Relaxed surfaces of Nb6Al2O11 (P-3m1)

Miller indices refer to the conventional cell with roughly a = 6.0 Å, c = 7.2 Å. A slab's termination, or an adsorbate's site, needn't be the most stable one. Unless it was free, the lattice is the bulk crystal's, which may come from another functional.

A (0001) slab (4 Al, 12 Nb and 22 O atoms), relaxed in r2SCAN:
38
Lattice="6.0213 0 0 -3.0106 5.2146 0 0 0 27.6897" pbc="T T F"
Al 0 3.476 7.844
O 0 1.775 7.926
O -1.474 4.327 7.926
O 1.474 4.327 7.926
O 3.011 1.738 8.126
Nb 1.403 0.81 9.135
Nb 4.618 0.81 9.135
Nb 3.011 3.595 9.135
O -1.459 2.634 10.267
O 1.459 2.634 10.267
O 0 5.161 10.267
Nb 0 1.592 11.46
Nb -1.632 4.418 11.46
Nb 1.632 4.418 11.46
O 1.579 0.912 12.588
O 4.442 0.912 12.588
O 3.011 3.391 12.588
O 0 3.476 12.704
Al 3.011 1.738 13.225
Al 0 3.476 14.465
O 3.011 1.738 14.986
O 0 1.824 15.102
O -1.431 4.303 15.102
O 1.431 4.303 15.102
Nb 1.379 0.796 16.23
Nb 4.642 0.796 16.23
Nb 3.011 3.622 16.23
O 3.011 0.054 17.422
O 1.552 2.581 17.422
O 4.47 2.581 17.422
Nb 0 1.62 18.555
Nb -1.608 4.405 18.555
Nb 1.608 4.405 18.555
O 0 3.476 19.564
O 1.537 0.887 19.764
O 4.484 0.887 19.764
Al 3.011 1.738 19.845
O 3.011 3.44 19.764

A (01-11) slab (6 Al, 18 Nb and 33 O atoms), relaxed in r2SCAN with the first 19 atoms held:
57
Lattice="6.0213 0 0 -3.0106 8.7939 0 0 0 26.4042" pbc="T T F"
Al 3.011 7.5 11.589
Nb 3.011 3.106 12.492
O 1.439 1.78 12.611
O 4.582 1.78 12.611
O -1.505 4.638 12.617
O 1.505 4.638 12.617
O -1.571 7.496 12.624
O 1.571 7.496 12.624
Nb 0 6.171 12.742
Al 0 1.776 13.646
O 0 3.258 14.618
O 0 0.352 14.694
O 3.011 3.222 14.739
O 3.011 6.184 14.717
Nb -1.384 7.592 14.672
Nb 1.384 7.592 14.672
O 3.011 0.316 14.815
Nb -1.384 4.777 14.761
Nb 1.384 4.777 14.761
O 1.277 1.659 8.447
O 4.744 1.659 8.447
O -1.375 4.219 8.392
O 1.375 4.219 8.392
O -1.457 7.583 8.355
O 1.457 7.583 8.355
Al 0 3.04 8.473
Nb 3.011 8.577 8.486
Nb 3.011 2.998 8.582
Al 0 7.437 9.338
O 3.011 0.108 10.375
O 0 3.065 10.374
O 0 6.038 10.443
O 0 0.119 10.507
Nb 1.665 4.504 10.456
Nb 4.356 4.504 10.456
Nb 1.665 1.652 10.585
Nb 4.356 1.652 10.585
O 3.011 6.071 10.565
Al 3.011 1.807 15.776
Nb 0 6.172 16.718
O 1.595 1.819 16.831
O 4.426 1.819 16.831
O -1.577 4.875 16.836
O 1.577 4.875 16.836
O -1.507 7.746 16.812
O 1.507 7.746 16.812
Nb 0 0.52 16.944
Al 3.011 4.802 17.914
O 3.011 3.249 18.761
O 0 6.531 18.831
Nb -1.627 7.859 18.829
Nb 1.627 7.859 18.829
Nb 1.44 1.803 18.867
Nb 4.581 1.803 18.867
O 3.011 6.301 18.913
O 3.011 0.436 19.297
O 0 2.718 19.725
